Relaxed surfaces of SrSb4O20Tl2Si4 (P-31m)

Miller indices refer to the conventional cell with roughly a = 5.3 Å, c = 19.6 Å. A slab's termination, or an adsorbate's site, needn't be the most stable one. Unless it was free, the lattice is the bulk crystal's, which may come from another functional.

A (0001) slab (20 O, 4 Sb, 4 Si, 1 Sr and 2 Tl atoms), relaxed in r2SCAN+rVV10 with the first 10 atoms held:
31
Lattice="5.2848 0 0 -2.6424 4.5768 0 0 0 32.6347" pbc="T T F"
Sr 0 0 13.004
O 1.99 0 14.573
O -0.995 1.723 14.573
O 1.647 2.853 14.573
Sb 2.642 1.526 15.677
Sb 0 3.051 15.677
O 3.276 0 16.789
O 1.004 1.74 16.789
O -1.638 2.837 16.789
Tl 0 0 18.308
Tl 0 0 7.689
O 1.999 0 9.223
O -1 1.732 9.223
O 1.643 2.845 9.223
Sb 2.642 1.526 10.332
Sb 0 3.051 10.332
O 3.293 0 11.437
O 0.996 1.725 11.437
O -1.646 2.852 11.437
O 2.646 0 20.67
O -1.323 2.291 20.67
O 1.319 2.285 20.67
Si 2.642 1.526 21.198
Si 0 3.051 21.198
O 2.642 1.526 22.809
O 0 3.051 22.809
Si 2.642 1.526 24.421
Si 0 3.051 24.421
O 2.645 0 24.951
O -1.322 2.291 24.951
O 1.32 2.286 24.951

A (10-13) slab (60 O, 12 Sb, 12 Si, 3 Sr and 6 Tl atoms), relaxed in r2SCAN+rVV10:
93
Lattice="5.2848 0 0 2.6424 23.9156 0 0 0 26.043" pbc="T T F"
Tl 4.87 1.684 6.06
O 2.621 2.226 6.854
O 4.124 0.192 7.988
O 1.35 7.675 8.09
O 4 7.694 8.098
Si 5.324 8.537 8.275
Sb 2.479 1.265 8.447
O 3.196 20.172 8.358
O 4.349 17.476 8.492
O 5.335 10.024 8.621
O 5.183 12.735 8.821
O 4.139 23.529 8.848
O 0.813 2.078 9.108
Si 2.673 7.648 9.075
Sb 2.803 18.532 9.132
O 7.047 16.851 9.164
Tl 2.794 14.404 9.483
Sr 5.124 21.256 9.496
Sb 5.135 0.439 9.686
Si 5.312 11.473 9.661
O 2.684 6.3 9.918
O 2.65 8.954 9.963
O 6.373 19.17 9.954
O 3.513 1.585 10.074
Sb 5.405 17.427 10.139
O 7.101 22.634 10.375
O 1.388 11.166 10.532
O 4.086 11.016 10.659
O 4.788 15.605 10.651
O 3.808 18.483 10.818
Si 2.679 10.319 10.903
Si 2.641 5.833 11.484
O 0.489 0.549 11.562
O 1.289 5.009 11.733
O 3.949 4.959 11.792
O 4.172 21.685 11.751
O 6.116 17.301 12.006
O 1.746 14.453 12.098
Sb 2.519 22.669 12.26
Tl 2.535 1.723 12.434
O 2.646 7.165 12.388
O 2.597 9.785 12.43
Sb 5.412 15.527 12.532
Si 5.283 4.932 12.699
O 6.808 21.007 12.694
O 4.401 13.853 12.976
Sr 2.642 18.66 13.021
O 6.169 23.467 13.067
Si 2.644 8.473 13.344
O 3.762 16.314 13.349
Sb 5.157 21.793 13.511
O 5.33 3.62 13.613
Tl 5.392 11.682 13.608
O 5.281 6.241 13.655
Sb 2.766 14.652 13.783
O 3.538 22.867 13.945
O 4.454 20.019 14.037
O 1.354 8.396 14.31
O 3.978 8.446 14.251
O 6.397 15.635 14.292
O 2.153 12.856 14.481
Si 5.286 7.572 14.559
Si 5.248 3.086 15.14
O 6.762 18.838 15.225
O 3.842 2.389 15.383
O 5.781 21.716 15.392
O 1.254 2.239 15.511
O 3.469 14.687 15.668
Sb 5.164 19.893 15.904
O 4.415 11.82 15.969
O 5.277 4.451 16.08
O 5.244 7.105 16.125
O 4.196 18.151 16.089
Si 2.615 1.932 16.382
Sb 2.792 12.966 16.357
Sr 5.446 16.064 16.547
Tl 7.775 22.917 16.56
O 1.83 11.327 16.935
Sb 2.482 18.789 16.911
O 3.523 20.469 16.879
Si 5.255 5.758 16.968
O 2.744 0.67 17.222
O 6.431 13.792 17.195
O 2.593 3.381 17.421
Sb 5.448 12.14 17.596
O 6.221 19.845 17.551
O 2.089 17.148 17.685
Si 2.604 4.868 17.768
O 3.928 5.711 17.945
O 1.292 5.73 17.953
O 3.803 13.213 18.055
O 5.306 11.18 19.189
Tl 3.058 11.721 19.983

A (11-27) slab (120 O, 24 Sb, 24 Si, 6 Sr and 12 Tl atoms), relaxed in r2SCAN+rVV10 with the first 64 atoms held:
186
Lattice="9.1536 0 0 -4.5768 26.9363 0 0 0 26.9254" pbc="T T F"
O -1.526 12.561 11.542
O 1.526 12.561 11.542
O 2.286 10.097 12.05
O 6.868 10.097 12.05
O 4.577 15.929 11.991
O 4.577 24.43 12.133
O 0 5.001 12.284
Tl 4.577 19.451 12.303
Si 3.051 15.547 12.356
Si 6.102 15.547 12.356
Sb -3.051 23.179 12.417
Sb 3.051 23.179 12.417
O -1.723 24.665 12.382
O 1.723 24.665 12.382
Sr 0 0 12.502
O -1.74 21.68 12.45
O 1.74 21.68 12.45
O 2.853 2.271 12.623
O 6.3 2.271 12.623
Sb 1.526 3.758 12.588
Sb 7.628 3.758 12.588
O 2.837 5.256 12.554
O 6.317 5.256 12.554
Si -1.526 11.39 12.648
Si 1.526 11.39 12.648
Tl 0 7.485 12.702
O 4.577 21.935 12.72
O 0 2.507 12.872
O 0 11.007 13.013
O -2.291 16.839 12.955
O 2.291 16.839 12.955
O 3.051 14.375 13.463
O 6.102 14.375 13.463
O 0 17.743 13.912
O 2.291 11.912 13.971
O 6.863 11.912 13.971
O 0 26.244 14.054
O 4.577 6.816 14.205
Tl 0 21.266 14.224
Si -1.526 17.361 14.277
Si 1.526 17.361 14.277
Sb -1.526 24.993 14.338
Sb 1.526 24.993 14.338
O -2.853 26.479 14.303
O 2.853 26.479 14.303
Sr 4.577 1.815 14.423
O -2.837 23.495 14.371
O 2.837 23.495 14.371
O 1.723 4.086 14.544
O 7.43 4.086 14.544
Sb 3.051 5.572 14.509
Sb 6.102 5.572 14.509
O 1.74 7.07 14.475
O 7.414 7.07 14.475
Tl 4.577 9.299 14.623
Si 3.051 13.204 14.569
Si 6.102 13.204 14.569
O 0 23.75 14.641
O 4.577 4.321 14.793
O 4.577 12.822 14.934
O -2.286 18.654 14.876
O 2.286 18.654 14.876
O -1.526 16.19 15.384
O 1.526 16.19 15.384
O 1.488 8.557 7.145
Tl 3.785 16.402 7.688
O 2.148 18.171 7.806
O -1.927 18.206 7.905
O 4.328 12.065 7.98
O 4.61 20.655 8.025
O -0.017 0.782 8.061
O 1.715 10.981 8.413
Si 1.464 9.281 8.473
O 1.83 21.055 8.54
Sb -3.001 19.522 8.642
O -1.846 21.101 8.554
O -2.035 25.333 8.623
O 1.93 25.388 8.627
O 2.688 1.478 8.742
O 6.449 1.511 8.744
Tl -0.002 3.839 8.733
Sb 3.076 19.57 8.651
Si 2.881 11.957 8.764
Sr 4.644 23.453 8.826
O 4.595 18.296 9.009
Sb -3.055 26.849 8.978
Sb 3.008 26.859 8.977
Si 5.344 11.778 9.221
O 2.315 13.404 9.164
Tl -0.017 17.781 9.31
O 0.085 9.177 9.45
O 6.305 13.063 9.433
O -0.133 6.373 9.54
O 6.156 10.442 9.494
O 2.661 8.991 9.63
O 4.546 25.706 9.559
Si -0.614 7.779 9.837
O -0.144 13.979 9.951
O 3.818 11.38 10.171
O 0.006 22.627 10.241
O 4.566 3.174 10.335
O 6.999 8.099 10.279
Sr -0.019 25.17 10.306
Si -1.677 13.682 10.43
Si 1.399 13.767 10.462
Sb -1.509 21.371 10.484
Sb 1.516 21.375 10.484
O -2.887 22.794 10.475
O 2.915 22.778 10.46
Sb 3.037 1.938 10.647
Sb 6.105 1.953 10.649
O 1.731 3.439 10.631
O 7.414 3.45 10.632
O -2.787 19.798 10.571
O 2.804 19.8 10.569
Tl 4.544 5.598 10.676
O 0.006 20.091 10.692
Si 6.208 9.389 10.767
Si 3.3 9.781 10.825
O 1.745 0.421 10.857
O 7.4 0.442 10.856
O 4.574 0.687 10.908
O -2.287 15.045 11.026
O 2.129 15.063 11.102
O 4.688 9.118 11.25
O 4.465 19.633 15.676
O -2.129 13.687 15.823
O 2.287 13.705 15.899
O 0.003 1.128 16.017
O 2.831 1.393 16.068
O 6.33 1.372 16.069
Si 5.853 18.969 16.101
O -0.006 8.66 16.233
Si 2.945 19.362 16.159
Tl 4.609 23.153 16.249
O -1.731 25.312 16.295
O 1.74 25.301 16.294
Sb -3.037 26.812 16.278
Sb 3.048 26.798 16.276
Sb 1.509 7.379 16.441
Sb 7.637 7.376 16.442
O 2.787 8.953 16.354
O 6.35 8.951 16.356
O 2.887 5.957 16.451
O 6.239 5.973 16.466
Si -1.399 14.984 16.464
Si 1.677 15.069 16.496
Sr 0.019 3.581 16.619
O 2.155 20.652 16.646
O 4.587 25.577 16.59
O -0.006 6.123 16.684
O 5.336 17.371 16.755
O 0.144 14.772 16.975
Si 0.614 20.972 17.089
O -2.661 19.76 17.295
O 4.607 3.045 17.366
O 2.998 18.309 17.431
O 0.133 22.378 17.385
O 2.849 15.688 17.492
O -0.085 19.573 17.476
Tl 0.017 10.97 17.615
Si 3.81 16.973 17.704
O -2.315 15.347 17.761
Sb 3.055 1.902 17.947
Sb 6.146 1.892 17.948
O 4.559 10.455 17.916
Sr 4.509 5.298 18.1
O 1.889 0.337 18.183
O 7.281 0.304 18.182
Si 6.273 16.793 18.161
Tl 0.002 24.911 18.192
O 2.035 3.418 18.303
O 7.224 3.362 18.298
Sb 3.001 9.229 18.284
Sb 6.077 9.181 18.275
O 1.846 7.65 18.371
O 7.323 7.696 18.386
O -1.715 17.77 18.512
Si -1.464 19.47 18.452
O 4.594 1.032 18.864
O 4.544 8.096 18.901
O 4.826 16.685 18.945
O 1.927 10.545 19.02
O 7.005 10.58 19.12
Tl 5.368 12.348 19.237
O -1.488 20.194 19.781
